Relaxed structures: Al0.1875Ga0.8125Sb/Al0.5625Ga0.4375As0.4375Sb0.5625 on GaSb(001)

Each layer is strained to the substrate's lattice, and an alloy is one quasirandom cell.

Bulk Al0.5625Ga0.4375As0.4375Sb0.5625, strained in its (001) plane (9 Al, 7 As, 7 Ga and 9 Sb atoms), relaxed in r2SCAN+rVV10:
32
Lattice="8.6394 0 0 0 8.6394 0 0 0 11.4989" pbc="T T T"
Al 0.01 4.196 0.572
Ga 0.098 0.092 0.686
Al 4.323 4.319 0.726
Ga 4.199 0.006 0.815
As 2.093 0.022 2.183
Sb 6.522 0.019 2.178
Sb 2.107 4.308 2.192
Sb 6.546 4.295 2.191
Al 2.04 2.041 3.625
Al 2.028 6.607 3.603
Ga 6.591 2.147 3.725
Al 6.625 6.486 3.716
As 0.032 2.128 5.106
Sb 4.296 2.132 5.068
As 0.045 6.516 5.113
Sb 4.292 6.515 5.072
Al 0.105 4.315 6.388
Al 0.013 0.009 6.479
Ga 4.323 0.023 6.617
Al 4.184 4.307 6.56
As 2.124 0.018 7.862
As 6.525 0.019 7.862
As 2.095 4.296 7.886
Sb 6.511 4.315 7.886
Al 2.137 6.495 9.143
Ga 6.586 2.043 9.323
Ga 2.067 2.131 9.25
Ga 6.501 6.612 9.266
As 0.034 2.107 10.707
Sb 4.3 2.121 10.73
Sb 0.03 6.513 10.73
Sb 4.29 6.522 10.725

A superlattice of the two layers (18 Al, 10 As, 30 Ga and 38 Sb atoms), relaxed in r2SCAN:
96
Lattice="8.6394 0 0 0 8.6394 0 0 0 35.6452" pbc="T T T"
Al 0.002 0.002 0.716
Ga 0.026 4.317 0.718
Ga 4.301 4.333 0.832
Ga 4.326 8.628 0.89
Sb 2.138 4.324 2.326
Sb 6.506 4.326 2.283
Sb 2.129 8.637 2.328
Sb 6.517 8.634 2.33
Ga 2.145 2.158 3.845
Ga 6.499 2.17 3.828
Ga 6.503 6.47 3.84
Ga 2.139 6.483 3.854
Sb 4.325 2.164 5.353
Sb 8.638 2.164 5.382
Sb 4.324 6.476 5.356
Sb 8.638 6.476 5.394
Ga 4.323 0.001 6.893
Al 8.638 0.003 6.921
Al 0.001 4.317 6.923
Ga 4.321 4.319 6.891
Sb 2.176 0.001 8.449
Sb 6.465 0.001 8.448
Sb 2.18 4.318 8.441
Sb 6.462 4.318 8.44
Ga 2.175 2.168 9.977
Ga 6.466 2.165 9.972
Ga 2.174 6.471 9.975
Ga 6.468 6.474 9.969
Sb 4.324 2.166 11.512
Sb 8.636 2.174 11.491
Sb 4.324 6.473 11.508
Sb 8.636 6.465 11.491
Al -0.001 0 13.02
Ga 4.33 4.32 13.043
Ga 8.628 4.319 13.045
Ga 4.32 8.638 13.017
Sb 6.463 0.001 14.549
Sb 2.175 8.637 14.545
Sb 2.166 4.319 14.553
Sb 6.471 4.319 14.601
Ga 6.459 2.129 16.11
Ga 2.176 2.153 16.069
Ga 2.176 6.483 16.071
Ga 6.458 6.511 16.106
Sb 0.017 2.134 17.584
Sb 0.014 6.504 17.58
Sb 4.299 6.5 17.649
Sb 4.296 2.139 17.65
Al 0.008 4.321 19.075
Ga 0.076 8.636 19.138
Ga 4.213 0 19.222
Al 4.313 4.319 19.17
As 2.101 8.635 20.605
Sb 6.509 8.633 20.629
Sb 2.119 4.325 20.661
Sb 6.523 4.322 20.655
Al 2.036 2.028 22.047
Al 2.048 6.613 22.068
Ga 6.596 2.143 22.151
Al 6.604 6.489 22.196
As 0.035 2.124 23.535
Sb 4.295 2.128 23.493
As 0.047 6.518 23.556
Sb 4.289 6.52 23.553
Al 0.107 4.312 24.822
Al 0.014 0.011 24.918
Al 4.184 4.295 25.002
Ga 4.322 0.036 25.069
As 2.12 0.023 26.302
As 6.529 0.024 26.302
As 2.094 4.293 26.321
Sb 6.515 4.31 26.324
Al 2.137 6.495 27.572
Ga 2.066 2.133 27.687
Ga 6.504 6.614 27.701
Ga 6.591 2.041 27.764
As 0.038 2.107 29.143
Sb 4.298 2.118 29.162
Sb 0.035 6.516 29.163
Sb 4.288 6.524 29.155
Al 0.009 4.194 30.495
Ga 0.109 0.095 30.625
Al 4.321 4.319 30.646
Ga 4.192 0.006 30.751
As 2.095 0.026 32.142
Sb 6.522 0.022 32.095
Sb 2.106 4.304 32.107
Sb 6.543 4.291 32.103
Al 2.026 6.582 33.531
Al 2.047 2.067 33.572
Ga 6.581 2.147 33.641
Al 6.627 6.483 33.611
As 0.015 2.143 35.023
Sb 4.309 2.137 35.021
As 0.028 6.499 35.019
Sb 4.308 6.505 34.967
